Relaxed structures from a DFT study of Hf(NEtMe)4 adsorbed on Si(100)-(2×1), with one OH and one H on each dimer, and every OH on the same side of the row

They can include metastable forms and reference structures, such as a clean host or a free molecule. Learned potentials proposed many of the starting structures, and made any amorphous part.

A slab (C12H80HfN4O8Si112), relaxed in r2SCAN+rVV10 with the first 64 atoms held:
217
Lattice="15.3747 0 0 0 15.3747 0 0 0 35" pbc="T T F"
H 1.139 0 5.006
H 2.704 0 5.006
H 4.983 0 5.006
H 6.548 0 5.006
H 8.827 0 5.006
H 10.392 0 5.006
H 12.671 0 5.006
H 14.235 0 5.006
H 1.137 3.844 5
H 2.707 3.844 5
H 4.98 3.844 5
H 6.551 3.844 5
H 8.824 3.844 5
H 10.395 3.844 5
H 12.668 3.844 5
H 14.238 3.844 5
H 1.139 7.687 5.006
H 2.704 7.687 5.006
H 4.983 7.687 5.006
H 6.548 7.687 5.006
H 8.827 7.687 5.006
H 10.392 7.687 5.006
H 12.671 7.687 5.006
H 14.235 7.687 5.006
H 1.137 11.531 5
H 2.707 11.531 5
H 4.98 11.531 5
H 6.551 11.531 5
H 8.824 11.531 5
H 10.395 11.531 5
H 12.668 11.531 5
H 14.238 11.531 5
Si 0 0 5.928
Si 3.844 0 5.928
Si 7.687 0 5.928
Si 11.531 0 5.928
Si 0 3.844 5.928
Si 3.844 3.844 5.928
Si 7.687 3.844 5.928
Si 11.531 3.844 5.928
Si 0 7.687 5.928
Si 3.844 7.687 5.928
Si 7.687 7.687 5.928
Si 11.531 7.687 5.928
Si 0 11.531 5.928
Si 3.844 11.531 5.928
Si 7.687 11.531 5.928
Si 11.531 11.531 5.928
Si 0 1.922 7.287
Si 3.844 1.922 7.287
Si 7.687 1.922 7.287
Si 11.531 1.922 7.287
Si 0 5.766 7.287
Si 3.844 5.766 7.287
Si 7.687 5.766 7.287
Si 11.531 5.766 7.287
Si 0 9.609 7.287
Si 3.844 9.609 7.287
Si 7.687 9.609 7.287
Si 11.531 9.609 7.287
Si 0 13.453 7.287
Si 3.844 13.453 7.287
Si 7.687 13.453 7.287
Si 11.531 13.453 7.287
Si 1.925 1.954 8.649
Si 9.608 1.955 8.643
Si 13.453 1.957 8.638
Si 1.924 5.728 8.65
Si 9.605 5.732 8.646
Si 13.455 5.734 8.641
Si 1.924 9.638 8.643
Si 5.765 9.639 8.644
Si 9.61 9.642 8.639
Si 13.45 9.64 8.635
Si 1.922 13.429 8.647
Si 9.604 13.428 8.644
Si 13.456 13.421 8.635
Si 5.764 1.955 8.652
Si 5.765 5.726 8.653
Si 5.768 13.434 8.651
Si 1.928 0.006 9.936
Si 5.765 0.011 9.945
Si 9.592 0.007 9.926
Si 13.465 0 9.904
Si 1.925 7.685 9.924
Si 5.76 7.685 9.924
Si 9.61 7.69 9.916
Si 13.445 7.69 9.912
Si 1.931 3.838 10.097
Si 5.759 3.837 10.105
Si 9.598 3.839 10.085
Si 13.464 3.843 10.077
Si 1.924 11.531 10.071
Si 5.771 11.533 10.072
Si 9.611 11.532 10.072
Si 13.447 11.529 10.063
Si 15.371 0.007 11.244
Si 7.689 7.683 11.232
Si 11.528 7.67 11.24
Si 15.365 7.683 11.224
Si 11.538 15.337 11.2
Si 7.683 0.02 11.28
Si 3.842 7.661 11.255
Si 3.844 15.369 11.272
Si 0.005 3.825 11.49
Si 3.841 3.815 11.523
Si 7.683 3.816 11.507
Si 11.535 3.845 11.457
Si 3.849 11.525 11.463
Si 7.694 11.531 11.468
Si 11.532 11.521 11.467
Si 15.365 11.528 11.451
Si 11.543 1.799 12.643
Si 7.696 5.861 12.709
Si 11.533 5.852 12.731
Si 15.364 5.865 12.704
Si 3.842 9.51 12.711
Si 7.685 9.511 12.716
Si 11.524 9.502 12.715
Si 15.358 9.516 12.7
Si 3.849 13.525 12.732
Si 7.696 13.546 12.722
Si 11.537 13.539 12.713
Si 15.364 13.541 12.693
Si 0.012 1.811 12.766
Si 3.837 1.791 12.794
Si 7.657 1.819 12.825
Si 3.841 5.851 12.767
Si 9.661 1.21 13.914
Si 13.421 1.201 13.922
Si 1.888 6.519 13.919
Si 5.793 6.491 13.931
Si 9.608 6.477 13.934
Si 13.457 6.478 13.934
Si 1.903 8.93 13.92
Si 5.758 8.909 13.94
Si 9.6 8.899 13.942
Si 13.443 8.9 13.938
Si 1.904 14.11 13.914
Si 5.778 14.118 13.947
Si 9.622 14.16 13.929
Si 13.456 14.155 13.925
Si 1.907 1.16 14.034
Si 5.727 1.175 14.1
H 5.887 5.994 15.338
H 9.6 5.961 15.339
H 13.467 5.96 15.337
H 1.774 6.077 15.336
H 1.833 13.497 15.274
H 5.824 13.493 15.305
H 9.64 13.643 15.332
H 13.456 13.637 15.328
O 9.809 1.869 15.446
O 13.209 1.846 15.452
H 3.954 3.667 15.477
O 5.658 9.541 15.481
O 9.509 9.54 15.479
O 13.352 9.547 15.473
O 1.803 9.567 15.459
O 1.798 1.697 15.58
O 5.644 1.684 15.639
H 10.728 1.975 15.723
H 3.879 5.374 15.893
H 10.348 9.624 15.943
H 14.19 9.631 15.938
H 2.639 9.66 15.926
H 13.999 1.886 16
H 6.493 9.616 15.954
H 2.534 1.476 16.242
C 3.669 4.37 16.268
H 7.715 2.311 16.396
H 2.585 4.28 16.41
H 4.592 14.911 16.431
H 7.935 15.319 16.573
H 2.908 14.481 16.749
H 7.674 4.596 17.097
H 9.266 3.816 17.229
C 3.799 14.957 17.178
N 7.6 2.511 17.388
H 4.537 6.868 17.373
N 4.388 4.095 17.501
N 3.528 0.96 17.568
Hf 5.206 2.263 17.563
C 8.241 3.819 17.611
C 7.821 0.07 17.652
H 9.391 1.517 17.897
H 6.768 15.288 17.906
H 4.104 14.329 18.032
H 1.572 0.431 18.082
C 8.319 1.43 18.097
H 1.698 2.945 18.116
H 8.388 14.652 18.142
C 4.796 6.412 18.33
H 5.88 6.279 18.354
C 2.429 0.955 18.535
C 4.086 5.076 18.531
H 2.998 5.242 18.559
H 8.265 4.043 18.676
C 1.987 2.337 18.976
H 4.517 7.114 19.118
H 8.157 1.569 19.167
H 2.709 0.358 19.418
H 2.784 2.853 19.512
H 4.358 4.665 19.506
N 5.566 1.957 19.579
H 1.125 2.256 19.641
H 6.432 3.869 19.714
H 4.965 15.352 19.696
C 5.419 0.733 20.343
C 6.231 2.995 20.34
H 6.414 0.339 20.626
H 7.195 2.662 20.763
H 5.623 3.354 21.182
H 3.604 1.302 21.383
C 4.577 0.863 21.611
H 4.416 15.255 22.058
H 5.065 1.488 22.361

A slab (C12H80HfN4O8Si112), relaxed in r2SCAN+rVV10 with the first 64 atoms held:
217
Lattice="15.3747 0 0 0 15.3747 0 0 0 35" pbc="T T F"
H 1.139 0 5.006
H 2.704 0 5.006
H 4.983 0 5.006
H 6.548 0 5.006
H 8.827 0 5.006
H 10.392 0 5.006
H 12.671 0 5.006
H 14.235 0 5.006
H 1.137 3.844 5
H 2.707 3.844 5
H 4.98 3.844 5
H 6.551 3.844 5
H 8.824 3.844 5
H 10.395 3.844 5
H 12.668 3.844 5
H 14.238 3.844 5
H 1.139 7.687 5.006
H 2.704 7.687 5.006
H 4.983 7.687 5.006
H 6.548 7.687 5.006
H 8.827 7.687 5.006
H 10.392 7.687 5.006
H 12.671 7.687 5.006
H 14.235 7.687 5.006
H 1.137 11.531 5
H 2.707 11.531 5
H 4.98 11.531 5
H 6.551 11.531 5
H 8.824 11.531 5
H 10.395 11.531 5
H 12.668 11.531 5
H 14.238 11.531 5
Si 0 0 5.928
Si 3.844 0 5.928
Si 7.687 0 5.928
Si 11.531 0 5.928
Si 0 3.844 5.928
Si 3.844 3.844 5.928
Si 7.687 3.844 5.928
Si 11.531 3.844 5.928
Si 0 7.687 5.928
Si 3.844 7.687 5.928
Si 7.687 7.687 5.928
Si 11.531 7.687 5.928
Si 0 11.531 5.928
Si 3.844 11.531 5.928
Si 7.687 11.531 5.928
Si 11.531 11.531 5.928
Si 0 1.922 7.287
Si 3.844 1.922 7.287
Si 7.687 1.922 7.287
Si 11.531 1.922 7.287
Si 0 5.766 7.287
Si 3.844 5.766 7.287
Si 7.687 5.766 7.287
Si 11.531 5.766 7.287
Si 0 9.609 7.287
Si 3.844 9.609 7.287
Si 7.687 9.609 7.287
Si 11.531 9.609 7.287
Si 0 13.453 7.287
Si 3.844 13.453 7.287
Si 7.687 13.453 7.287
Si 11.531 13.453 7.287
Si 1.919 1.953 8.635
Si 5.768 1.951 8.644
Si 9.609 1.952 8.644
Si 13.454 1.955 8.639
Si 1.925 5.734 8.635
Si 5.766 5.742 8.647
Si 13.448 5.74 8.644
Si 1.922 9.644 8.638
Si 5.768 9.641 8.649
Si 13.452 9.642 8.643
Si 1.924 13.421 8.641
Si 13.449 13.419 8.646
Si 9.611 5.747 8.65
Si 9.608 9.643 8.652
Si 5.767 13.415 8.65
Si 9.609 13.414 8.652
Si 1.914 0.003 9.912
Si 13.454 0.003 9.916
Si 1.935 7.688 9.904
Si 5.772 7.693 9.937
Si 9.609 7.698 9.945
Si 13.435 7.694 9.926
Si 5.769 15.372 9.924
Si 9.604 15.372 9.924
Si 1.917 3.842 10.064
Si 5.768 3.844 10.072
Si 9.614 3.846 10.072
Si 13.455 3.844 10.072
Si 1.933 11.53 10.077
Si 5.775 11.525 10.097
Si 9.603 11.524 10.104
Si 13.441 11.526 10.085
Si 0.007 7.649 11.2
Si 3.841 7.694 11.245
Si 3.834 15.37 11.225
Si 11.533 15.37 11.232
Si 15.372 15.357 11.239
Si 7.688 7.682 11.272
Si 11.527 7.708 11.28
Si 7.686 15.348 11.256
Si 0.002 3.834 11.467
Si 3.835 3.841 11.452
Si 7.693 3.838 11.464
Si 11.537 3.844 11.468
Si 0.004 11.532 11.457
Si 3.849 11.512 11.49
Si 7.686 11.503 11.523
Si 11.527 11.503 11.507
Si 0.012 9.486 12.641
Si 3.827 1.828 12.701
Si 7.686 1.822 12.712
Si 11.528 1.824 12.716
Si 15.369 1.814 12.715
Si 7.693 5.838 12.732
Si 0.006 5.851 12.713
Si 3.833 5.854 12.694
Si 11.54 5.859 12.722
Si 0.002 13.539 12.731
Si 11.54 13.548 12.709
Si 3.834 13.552 12.704
Si 3.856 9.499 12.768
Si 7.681 9.479 12.793
Si 11.501 9.507 12.825
Si 7.685 13.537 12.767
Si 1.912 1.213 13.939
Si 5.747 1.242 13.921
Si 9.602 1.221 13.941
Si 13.444 1.212 13.941
Si 5.748 6.423 13.916
Si 9.622 6.432 13.948
Si 1.925 6.468 13.925
Si 13.467 6.473 13.928
Si 1.889 8.889 13.921
Si 13.507 8.897 13.913
Si 1.926 14.165 13.934
Si 5.733 14.205 13.919
Si 9.637 14.177 13.931
Si 13.452 14.164 13.933
Si 5.752 8.848 14.035
Si 9.571 8.864 14.1
H 5.678 5.811 15.275
H 9.668 5.806 15.305
H 1.924 5.951 15.328
H 13.484 5.955 15.331
H 1.936 13.647 15.337
H 13.444 13.649 15.338
H 9.73 13.68 15.338
H 5.618 13.761 15.336
O 13.659 9.557 15.446
O 1.821 1.859 15.473
O 5.646 1.879 15.459
O 9.503 1.852 15.481
O 13.353 1.853 15.479
O 1.674 9.534 15.452
H 7.793 11.374 15.49
O 5.646 9.387 15.581
O 9.487 9.374 15.638
H 14.58 9.661 15.719
H 2.659 1.943 15.939
H 14.192 1.936 15.943
H 6.482 1.971 15.927
H 7.723 13.077 15.925
H 10.338 1.93 15.954
H 2.463 9.573 16.001
H 6.381 9.165 16.242
C 7.514 12.069 16.29
H 8.445 7.223 16.44
H 11.559 9.997 16.391
H 6.43 11.98 16.437
H 11.793 7.63 16.57
H 6.758 6.796 16.744
H 11.519 12.282 17.082
C 7.647 7.268 17.18
H 13.112 11.505 17.224
N 11.448 10.198 17.384
H 8.446 14.543 17.413
N 8.238 11.779 17.517
C 11.677 7.758 17.648
N 7.376 8.646 17.572
Hf 9.055 9.947 17.566
C 12.086 11.509 17.602
H 10.623 7.601 17.901
H 13.243 9.209 17.89
H 7.944 6.638 18.035
H 12.244 6.969 18.142
H 5.418 8.121 18.083
C 12.171 9.12 18.092
H 5.552 10.635 18.128
H 9.764 13.927 18.41
C 8.683 14.079 18.372
C 6.277 8.641 18.538
C 7.948 12.755 18.556
H 6.863 12.939 18.58
H 12.104 11.738 18.666
C 5.839 10.022 18.985
H 12.01 9.259 19.162
H 8.406 14.783 19.159
H 6.555 8.04 19.419
H 6.638 10.533 19.523
H 8.207 12.329 19.529
N 9.422 9.634 19.581
H 8.825 7.652 19.689
H 4.977 9.942 19.651
H 10.288 11.546 19.725
C 9.278 8.407 20.339
C 10.088 10.668 20.346
H 10.274 8.015 20.62
H 11.054 10.333 20.764
H 9.484 11.022 21.192
H 7.458 8.959 21.38
C 8.436 8.529 21.608
H 8.284 7.545 22.055
H 8.917 9.159 22.357

The free adsorbate (C12H32HfN4), relaxed in r2SCAN+rVV10:
49
C12H32HfN4
Hf -0.136 -0.133 -0.282
C 2.247 -3.198 1.341
C 2.297 -1.728 0.932
N 1.459 -1.401 -0.206
C 1.947 -1.943 -1.459
H 1.222 -3.492 1.577
H 2.609 -3.849 0.544
H 2.869 -3.375 2.221
H 3.343 -1.45 0.716
H 1.984 -1.11 1.78
H 1.359 -1.555 -2.299
H 2.996 -1.661 -1.641
H 1.888 -3.039 -1.508
C 0.506 2.712 2.894
C -0.496 2.207 1.858
N -0.339 0.812 1.506
C -0.62 -0.106 2.594
H 1.529 2.545 2.552
H 0.383 2.203 3.851
H 0.369 3.781 3.069
H -1.518 2.386 2.236
H -0.399 2.8 0.942
H 0.132 -0.073 3.395
H -0.637 -1.142 2.226
H -1.604 0.086 3.051
C 2.273 1.937 -0.885
C 1.213 2.122 -1.958
N 0.068 1.247 -1.783
C -0.897 1.45 -2.846
H 2.685 0.926 -0.905
H 1.861 2.113 0.114
H 3.094 2.641 -1.031
H 0.877 3.173 -1.96
H 1.668 1.954 -2.949
H -1.748 0.776 -2.733
H -0.454 1.263 -3.836
H -1.279 2.483 -2.856
C -3.344 0.583 -0.026
C -3.185 -0.796 -0.644
N -1.804 -1.227 -0.742
C -1.725 -2.574 -1.276
H -4.392 0.886 -0.042
H -2.775 1.338 -0.578
H -3 0.595 1.009
H -3.643 -0.8 -1.648
H -3.766 -1.524 -0.053
H -2.177 -2.641 -2.277
H -2.254 -3.296 -0.635
H -0.687 -2.905 -1.352
